Relaxed point defects in Mn2N (Pbcn)

Each is one defect in a periodic cell, named by the atoms that it adds and removes. Nearby atoms may have rearranged, and its site needn't be the most stable one. Unless it was free, the lattice is the bulk crystal's, which may come from another functional.

O in place of one N atom (Mn64N31O, net moment 0.2 μB), relaxed in r2SCAN:
96
Lattice="-9.2814 5.7556 0.014 -18.5628 0 0 18.5628 -17.2425 9.9266" pbc="T T T"
Mn -17.396 0.649 0.408
Mn -12.774 0.691 0.423
Mn -8.125 0.693 0.432
Mn -3.495 0.681 0.433
Mn -22.046 3.568 0.435
Mn -17.355 3.612 0.409
Mn -12.755 3.557 0.437
Mn -8.112 3.562 0.436
N -11.629 -0.734 1.245
N -16.245 -0.75 1.262
N -6.952 -0.726 1.263
N -2.334 -0.749 1.253
N -13.91 2.132 1.265
N -9.27 2.139 1.264
N -4.626 2.136 1.262
O -18.569 2.178 1.278
Mn -15.097 -2.116 2.049
Mn -5.815 -2.109 2.047
Mn -1.178 -2.113 2.048
Mn -19.705 0.747 2.048
Mn -10.492 -2.057 2.085
Mn -15.062 0.763 2.055
Mn -10.423 0.773 2.054
Mn -5.777 0.773 2.058
Mn -12.74 -3.63 2.923
Mn -3.459 -3.629 2.925
Mn 1.181 -3.631 2.925
Mn -17.416 -0.759 2.936
Mn -3.502 -0.755 2.933
Mn -12.787 -0.746 2.937
Mn -8.137 -0.744 2.936
Mn -8.063 -3.614 2.985
N -11.596 -5.002 3.717
N -6.94 -5.019 3.718
N -2.309 -4.998 3.714
N 2.334 -4.998 3.718
N -18.573 -2.124 3.723
N -13.929 -2.126 3.722
N -9.287 -2.125 3.718
N -4.65 -2.123 3.723
Mn -10.434 -6.428 4.538
Mn -5.79 -6.44 4.547
Mn -1.148 -6.421 4.543
Mn 3.488 -6.429 4.54
Mn -15.087 -3.552 4.546
Mn -5.802 -3.55 4.546
Mn -1.167 -3.55 4.547
Mn -10.446 -3.555 4.551
Mn -8.113 -7.938 5.398
Mn -3.47 -7.941 5.395
Mn 1.162 -7.932 5.406
Mn 5.811 -7.941 5.396
Mn -12.77 -5.06 5.404
Mn -8.127 -5.062 5.409
Mn -3.487 -5.063 5.402
Mn 1.155 -5.056 5.405
N -4.628 -9.366 6.221
N 0.009 -9.364 6.223
N 4.649 -9.369 6.217
N 9.294 -9.365 6.22
N -11.612 -6.486 6.225
N -6.971 -6.488 6.231
N -2.331 -6.492 6.223
N 2.308 -6.486 6.227
Mn -5.78 -10.738 7.002
Mn -1.14 -10.738 7.01
Mn 3.498 -10.738 7.009
Mn 8.137 -10.735 7.003
Mn -10.461 -7.856 7.01
Mn -5.822 -7.862 7.019
Mn -1.182 -7.862 7.016
Mn 3.458 -7.861 7.012
Mn -3.498 -12.258 7.886
Mn 1.141 -12.254 7.892
Mn 5.777 -12.264 7.88
Mn 10.421 -12.26 7.884
Mn -8.106 -9.379 7.9
Mn -3.463 -9.377 7.895
Mn 1.177 -9.376 7.896
Mn 5.807 -9.382 7.89
N -4.656 -13.624 8.673
N -0.006 -13.631 8.692
N 4.626 -13.628 8.677
N 9.268 -13.625 8.676
N 6.954 -10.77 8.671
N -6.947 -10.747 8.674
N -2.308 -10.745 8.681
N 2.333 -10.743 8.684
Mn -1.235 -15.031 9.423
Mn 3.472 -15.052 9.508
Mn 8.112 -15.05 9.502
Mn 12.752 -15.049 9.501
Mn -5.789 -12.172 9.504
Mn -1.153 -12.167 9.51
Mn 3.507 -12.158 9.503
Mn 8.122 -12.18 9.503

B in place of one N atom (BMn64N31, net moment 0.8 μB), relaxed in r2SCAN:
96
Lattice="-9.2814 5.7556 0.014 -18.5628 0 0 18.5628 -17.2425 9.9266" pbc="T T T"
Mn -17.348 3.612 0.344
Mn -17.405 0.655 0.393
Mn -12.764 0.673 0.442
Mn -8.123 0.689 0.428
Mn -3.481 0.687 0.426
Mn -22.019 3.565 0.442
Mn -12.764 3.556 0.437
Mn -8.117 3.562 0.438
N -2.349 -0.769 1.25
N -11.594 -0.767 1.268
N -16.259 -0.743 1.254
N -6.972 -0.742 1.255
B -18.534 2.12 1.272
N -13.925 2.128 1.26
N -9.269 2.128 1.261
N -4.614 2.137 1.266
Mn -15.1 -2.112 2.044
Mn -5.826 -2.116 2.041
Mn -1.184 -2.127 2.049
Mn -5.777 0.766 2.048
Mn -10.438 -2.123 2.094
Mn -19.782 0.682 2.097
Mn -15.081 0.768 2.051
Mn -10.421 0.759 2.055
Mn -12.749 -3.63 2.936
Mn -3.47 -3.635 2.923
Mn 1.179 -3.629 2.922
Mn -12.783 -0.751 2.939
Mn -8.143 -0.752 2.92
Mn -3.507 -0.758 2.934
Mn -17.443 -0.728 2.92
Mn -8.116 -3.572 2.976
N -11.607 -5.004 3.735
N -6.969 -4.988 3.699
N -2.313 -4.998 3.714
N 2.333 -4.999 3.709
N -18.574 -2.122 3.713
N -13.942 -2.121 3.722
N -4.659 -2.128 3.718
N -9.293 -2.106 3.755
Mn -10.44 -6.44 4.55
Mn -5.803 -6.418 4.526
Mn -1.159 -6.426 4.539
Mn 3.485 -6.43 4.536
Mn -15.091 -3.553 4.549
Mn -1.165 -3.554 4.542
Mn -10.449 -3.562 4.551
Mn -5.805 -3.556 4.551
Mn -8.114 -7.931 5.383
Mn -3.48 -7.929 5.396
Mn 1.173 -7.94 5.405
Mn 5.804 -7.933 5.391
Mn -12.779 -5.062 5.406
Mn -3.486 -5.055 5.403
Mn 1.156 -5.056 5.395
Mn -8.133 -5.045 5.394
N -4.631 -9.363 6.221
N 0.006 -9.364 6.229
N 4.653 -9.361 6.221
N 9.298 -9.365 6.211
N -11.617 -6.486 6.234
N -6.976 -6.48 6.217
N -2.333 -6.485 6.23
N 2.311 -6.486 6.223
Mn -5.777 -10.738 7.008
Mn -1.148 -10.732 7.012
Mn 3.503 -10.736 7.004
Mn 8.144 -10.731 7.01
Mn -10.46 -7.862 6.998
Mn -5.82 -7.851 7.011
Mn -1.181 -7.855 7.019
Mn 3.466 -7.854 7.018
Mn -3.496 -12.252 7.895
Mn 10.426 -12.259 7.881
Mn 1.146 -12.23 7.873
Mn 5.787 -12.247 7.894
Mn -8.104 -9.382 7.888
Mn -3.458 -9.377 7.898
Mn 1.182 -9.368 7.896
Mn 5.821 -9.375 7.895
N 0.001 -13.61 8.649
N -4.643 -13.626 8.681
N 4.629 -13.619 8.676
N 9.267 -13.618 8.683
N -2.306 -10.751 8.693
N -6.943 -10.746 8.683
N 2.339 -10.734 8.679
N 6.992 -10.73 8.699
Mn 8.114 -15.052 9.502
Mn 12.765 -15.055 9.508
Mn -1.138 -15.027 9.485
Mn 3.47 -15.044 9.495
Mn -5.789 -12.178 9.512
Mn -1.145 -12.19 9.518
Mn 3.481 -12.172 9.508
Mn 8.145 -12.157 9.526

Se in place of one N atom (Mn64N31Se, net moment 0.6 μB), relaxed in r2SCAN:
96
Lattice="-9.2814 5.7556 0.014 -18.5628 0 0 18.5628 -17.2425 9.9266" pbc="T T T"
Mn -17.248 3.744 0.237
Mn -17.249 0.496 0.33
Mn -12.782 0.704 0.418
Mn -8.111 0.718 0.424
Mn -3.48 0.665 0.446
Mn -12.758 3.548 0.445
Mn -8.105 3.542 0.429
Mn -22.036 3.584 0.436
Se -18.699 2.098 1.127
N -16.196 -0.81 1.271
N -2.333 -0.784 1.253
N -11.645 -0.71 1.25
N -6.929 -0.695 1.254
N -23.151 2.137 1.271
N -13.928 2.132 1.262
N -9.271 2.133 1.264
Mn -5.822 -2.102 2.044
Mn -15.067 -2.148 2.07
Mn -1.183 -2.149 2.071
Mn -15.065 0.761 2.066
Mn -10.432 0.786 2.068
Mn -5.763 0.782 2.059
Mn -10.58 -1.944 2.262
Mn -19.782 0.497 2.289
Mn -3.474 -3.631 2.927
Mn 1.185 -3.644 2.919
Mn -17.398 -0.787 2.948
Mn -3.524 -0.777 2.944
Mn -8.141 -0.748 2.909
Mn -12.741 -3.646 2.961
Mn -12.816 -0.719 2.953
Mn -8.031 -3.576 3.1
N -6.937 -5.04 3.723
N -2.323 -4.989 3.726
N 2.338 -5.002 3.717
N -13.924 -2.135 3.737
N -4.668 -2.132 3.727
N 0.001 -2.146 3.726
N -11.644 -5.03 3.81
N -9.286 -2.094 3.784
Mn -5.784 -6.448 4.548
Mn 3.481 -6.434 4.541
Mn -5.806 -3.56 4.548
Mn -1.164 -3.562 4.544
Mn -10.435 -6.479 4.587
Mn -1.14 -6.382 4.577
Mn -15.089 -3.56 4.557
Mn -10.457 -3.556 4.575
Mn -8.097 -7.945 5.388
Mn -3.463 -7.937 5.403
Mn 1.158 -7.934 5.443
Mn 5.802 -7.944 5.396
Mn -12.803 -5.071 5.441
Mn -8.139 -5.066 5.41
Mn -3.491 -5.064 5.41
Mn 1.161 -5.062 5.395
N -4.631 -9.36 6.233
N 0.004 -9.369 6.236
N 4.625 -9.371 6.199
N 9.308 -9.378 6.196
N -11.621 -6.48 6.242
N -6.971 -6.491 6.221
N -2.332 -6.488 6.233
N 2.314 -6.485 6.221
Mn -10.45 -7.863 6.912
Mn -5.77 -10.749 6.99
Mn -1.149 -10.731 7.013
Mn 3.494 -10.747 6.997
Mn 8.137 -10.718 7.01
Mn -5.816 -7.855 7.023
Mn -1.182 -7.853 7.028
Mn 3.456 -7.861 7.013
Mn -3.484 -12.266 7.897
Mn 10.432 -12.28 7.877
Mn 1.15 -12.187 7.86
Mn 5.794 -12.248 7.887
Mn -8.107 -9.387 7.887
Mn -3.457 -9.367 7.901
Mn 1.179 -9.364 7.899
Mn 5.744 -9.408 7.852
N 0.003 -13.555 8.59
N -6.909 -10.757 8.642
N 4.645 -13.617 8.672
N 9.268 -13.63 8.68
N 13.91 -13.635 8.667
N -2.309 -10.74 8.685
N 2.347 -10.726 8.67
N 6.945 -10.748 8.671
Mn -1.422 -14.815 9.099
Mn 12.769 -15.055 9.51
Mn 3.482 -15.036 9.496
Mn 8.108 -15.045 9.506
Mn -5.753 -12.182 9.494
Mn -1.136 -12.136 9.525
Mn 3.543 -12.126 9.488
Mn 8.16 -12.146 9.511

H in place of one N atom (HMn64N31, net moment 0.1 μB), relaxed in r2SCAN:
96
Lattice="-9.2814 5.7556 0.014 -18.5628 0 0 18.5628 -17.2425 9.9266" pbc="T T T"
Mn -17.421 0.668 0.438
Mn -12.761 0.679 0.441
Mn -8.126 0.686 0.429
Mn -3.471 0.695 0.43
Mn -22.03 3.57 0.441
Mn -17.391 3.575 0.423
Mn -12.759 3.564 0.445
Mn -8.115 3.565 0.44
H -18.576 2.209 1.249
N -11.604 -0.76 1.265
N -16.251 -0.742 1.254
N -6.968 -0.74 1.255
N -2.333 -0.75 1.25
N -13.909 2.13 1.264
N -9.266 2.133 1.264
N -4.618 2.136 1.262
Mn -15.098 -2.113 2.048
Mn -5.828 -2.117 2.045
Mn -1.175 -2.115 2.049
Mn -19.704 0.762 2.041
Mn -5.778 0.766 2.047
Mn -10.43 -2.095 2.068
Mn -15.069 0.766 2.056
Mn -10.412 0.762 2.059
Mn -12.729 -3.622 2.922
Mn -8.123 -3.621 2.929
Mn -3.459 -3.628 2.926
Mn 1.184 -3.627 2.927
Mn -12.78 -0.751 2.944
Mn -8.132 -0.761 2.93
Mn -3.498 -0.751 2.929
Mn -17.431 -0.736 2.92
N -11.586 -4.998 3.707
N -6.964 -4.989 3.706
N -2.308 -4.997 3.715
N 2.335 -5.003 3.71
N -18.569 -2.122 3.719
N -13.933 -2.125 3.723
N -9.287 -2.125 3.727
N -4.65 -2.121 3.718
Mn -10.431 -6.428 4.539
Mn -5.796 -6.421 4.534
Mn -1.15 -6.424 4.541
Mn 3.491 -6.428 4.539
Mn -15.085 -3.554 4.546
Mn -10.444 -3.553 4.547
Mn -1.16 -3.551 4.548
Mn -5.805 -3.546 4.547
Mn -8.111 -7.937 5.395
Mn -3.475 -7.93 5.398
Mn 1.177 -7.939 5.397
Mn 5.811 -7.933 5.392
Mn -12.762 -5.051 5.396
Mn -8.132 -5.056 5.4
Mn -3.484 -5.055 5.402
Mn 1.159 -5.054 5.4
N -4.626 -9.365 6.221
N 0.011 -9.361 6.223
N 4.654 -9.363 6.219
N 9.3 -9.364 6.225
N -11.609 -6.48 6.227
N -6.973 -6.483 6.223
N -2.331 -6.485 6.229
N 2.313 -6.485 6.227
Mn -5.776 -10.735 7.01
Mn -1.138 -10.732 7.014
Mn 3.501 -10.735 7.008
Mn 8.143 -10.728 7.01
Mn -10.459 -7.855 7.01
Mn -5.819 -7.854 7.019
Mn -1.178 -7.856 7.015
Mn 3.466 -7.855 7.016
Mn -3.493 -12.254 7.89
Mn 1.142 -12.254 7.888
Mn 5.784 -12.253 7.889
Mn 10.427 -12.258 7.889
Mn -8.111 -9.384 7.919
Mn -3.457 -9.379 7.9
Mn 1.183 -9.371 7.897
Mn 5.821 -9.376 7.896
N -4.646 -13.626 8.677
N -0.002 -13.634 8.698
N 4.631 -13.623 8.682
N 9.27 -13.618 8.68
N -2.302 -10.75 8.692
N -6.942 -10.743 8.687
N 2.335 -10.744 8.683
N 6.987 -10.747 8.688
Mn 12.761 -15.054 9.503
Mn -1.175 -15.041 9.49
Mn 3.469 -15.046 9.506
Mn 8.116 -15.047 9.502
Mn -5.784 -12.17 9.505
Mn -1.151 -12.188 9.523
Mn 3.488 -12.172 9.509
Mn 8.134 -12.163 9.515

Si in place of one N atom (Mn64N31Si, net moment 0.4 μB), relaxed in r2SCAN:
96
Lattice="-9.2814 5.7556 0.014 -18.5628 0 0 18.5628 -17.2425 9.9266" pbc="T T T"
Mn -17.289 0.522 0.248
Mn -17.294 3.671 0.269
Mn -12.774 0.692 0.429
Mn -8.118 0.704 0.424
Mn -3.489 0.686 0.417
Mn -12.776 3.541 0.433
Mn -8.111 3.547 0.422
Mn -22.013 3.572 0.439
N -16.233 -0.775 1.247
N -2.372 -0.818 1.221
N -6.955 -0.723 1.242
N -11.623 -0.73 1.264
Si -18.555 2.014 1.349
N -23.167 2.141 1.265
N -13.94 2.124 1.259
N -9.27 2.133 1.261
Mn -5.818 -2.1 2.041
Mn -5.767 0.771 2.048
Mn -1.191 -2.151 2.069
Mn -15.089 -2.12 2.052
Mn -15.097 0.771 2.054
Mn -10.429 0.782 2.064
Mn -10.512 -1.996 2.215
Mn -19.958 0.513 2.204
Mn -12.75 -3.627 2.941
Mn -3.475 -3.634 2.919
Mn 1.185 -3.623 2.92
Mn -3.501 -0.761 2.94
Mn -17.491 -0.666 2.891
Mn -12.804 -0.725 2.948
Mn -8.147 -0.738 2.895
Mn -7.997 -3.476 3.197
N -6.943 -5.007 3.726
N -2.318 -4.982 3.725
N 2.338 -4.995 3.705
N -18.559 -2.113 3.709
N -13.935 -2.123 3.724
N -4.65 -2.123 3.717
N -11.641 -5.011 3.799
N -9.279 -2.058 3.819
Mn -5.8 -6.433 4.534
Mn 3.482 -6.436 4.522
Mn -10.437 -3.563 4.537
Mn -15.089 -3.549 4.55
Mn -1.155 -3.548 4.541
Mn -10.442 -6.464 4.577
Mn -1.151 -6.386 4.558
Mn -5.764 -3.565 4.562
Mn -8.107 -7.927 5.375
Mn -3.471 -7.925 5.395
Mn 5.813 -7.935 5.392
Mn -12.793 -5.074 5.432
Mn -3.479 -5.058 5.412
Mn -8.125 -5.04 5.422
Mn 1.168 -5.048 5.388
Mn 1.164 -7.926 5.473
N -4.622 -9.357 6.218
N 0.002 -9.37 6.239
N 4.659 -9.361 6.224
N 9.313 -9.366 6.201
N -11.612 -6.487 6.245
N -6.973 -6.48 6.22
N -2.33 -6.489 6.231
N 2.331 -6.475 6.208
Mn -5.759 -10.749 6.977
Mn -1.147 -10.734 7.016
Mn 3.511 -10.739 7.004
Mn 8.146 -10.725 6.999
Mn -10.454 -7.869 6.972
Mn -1.186 -7.856 7.032
Mn 3.475 -7.856 7.012
Mn -5.815 -7.85 7.01
Mn -3.484 -12.256 7.897
Mn 5.796 -12.251 7.89
Mn 10.434 -12.293 7.85
Mn 1.148 -12.208 7.867
Mn -8.095 -9.384 7.88
Mn -3.456 -9.378 7.897
Mn 1.184 -9.364 7.901
Mn 5.806 -9.382 7.883
N 0.008 -13.595 8.62
N -6.899 -10.761 8.62
N -4.631 -13.634 8.672
N 4.634 -13.62 8.666
N 9.263 -13.619 8.685
N -2.302 -10.749 8.691
N 2.346 -10.726 8.672
N 6.972 -10.748 8.672
Mn -1.243 -14.959 9.328
Mn 12.769 -15.053 9.507
Mn 3.472 -15.042 9.486
Mn 8.111 -15.049 9.501
Mn -5.754 -12.189 9.494
Mn -1.135 -12.173 9.532
Mn 3.505 -12.152 9.493
Mn 8.185 -12.117 9.548

C in place of one N atom (CMn64N31, net moment 0.3 μB), relaxed in r2SCAN:
96
Lattice="-9.2814 5.7556 0.014 -18.5628 0 0 18.5628 -17.2425 9.9266" pbc="T T T"
Mn -17.412 0.688 0.429
Mn -12.767 0.679 0.438
Mn -8.127 0.684 0.43
Mn -3.482 0.688 0.428
Mn -22.023 3.561 0.441
Mn -17.391 3.571 0.406
Mn -12.758 3.561 0.438
Mn -8.116 3.565 0.44
N -11.604 -0.752 1.263
N -2.338 -0.752 1.253
N -16.257 -0.741 1.256
N -6.98 -0.748 1.256
C -18.547 2.127 1.265
N -13.916 2.133 1.262
N -9.269 2.131 1.262
N -4.623 2.134 1.264
Mn -15.101 -2.112 2.044
Mn -5.822 -2.114 2.042
Mn -1.18 -2.117 2.046
Mn -5.781 0.764 2.049
Mn -10.443 -2.133 2.052
Mn -19.73 0.737 2.064
Mn -15.074 0.768 2.05
Mn -10.422 0.761 2.052
Mn -12.746 -3.631 2.93
Mn -8.119 -3.614 2.923
Mn -3.466 -3.633 2.924
Mn 1.179 -3.63 2.924
Mn -12.78 -0.755 2.933
Mn -8.141 -0.755 2.929
Mn -3.501 -0.753 2.932
Mn -17.429 -0.743 2.928
N -11.592 -5 3.718
N -6.958 -4.992 3.709
N -2.31 -5 3.713
N 2.332 -5 3.712
N -18.574 -2.122 3.717
N -13.938 -2.121 3.721
N -9.293 -2.118 3.733
N -4.655 -2.124 3.718
Mn -10.435 -6.431 4.541
Mn -5.799 -6.422 4.533
Mn -1.157 -6.43 4.539
Mn 3.486 -6.43 4.538
Mn -15.09 -3.551 4.548
Mn -10.449 -3.554 4.549
Mn -5.807 -3.554 4.547
Mn -1.166 -3.552 4.543
Mn -8.114 -7.933 5.39
Mn -3.477 -7.931 5.395
Mn 1.171 -7.938 5.395
Mn 5.806 -7.933 5.392
Mn -12.771 -5.057 5.402
Mn -8.13 -5.053 5.397
Mn -3.487 -5.055 5.402
Mn 1.155 -5.058 5.399
N -4.63 -9.363 6.22
N 0.011 -9.364 6.223
N 4.653 -9.361 6.22
N 9.295 -9.364 6.216
N -11.615 -6.486 6.229
N -6.975 -6.484 6.223
N -2.333 -6.485 6.229
N 2.31 -6.486 6.225
Mn -5.78 -10.735 7.011
Mn -1.144 -10.732 7.01
Mn 3.501 -10.733 7.007
Mn 8.142 -10.733 7.009
Mn -10.46 -7.858 7.008
Mn -5.821 -7.854 7.015
Mn -1.18 -7.855 7.017
Mn 3.464 -7.854 7.018
Mn -3.498 -12.251 7.891
Mn 10.423 -12.253 7.887
Mn 1.143 -12.244 7.884
Mn 5.784 -12.247 7.892
Mn -8.104 -9.377 7.893
Mn -3.461 -9.375 7.897
Mn 1.181 -9.372 7.896
Mn 5.822 -9.373 7.895
N -4.647 -13.623 8.68
N -0.009 -13.617 8.663
N 4.63 -13.62 8.678
N 9.269 -13.62 8.68
N -6.95 -10.745 8.689
N -2.308 -10.747 8.688
N 2.335 -10.742 8.683
N 6.986 -10.729 8.693
Mn 8.115 -15.052 9.502
Mn 12.76 -15.053 9.505
Mn -1.143 -15.045 9.518
Mn 3.471 -15.049 9.499
Mn -5.792 -12.176 9.512
Mn -1.151 -12.183 9.513
Mn 3.481 -12.177 9.511
Mn 8.134 -12.166 9.515
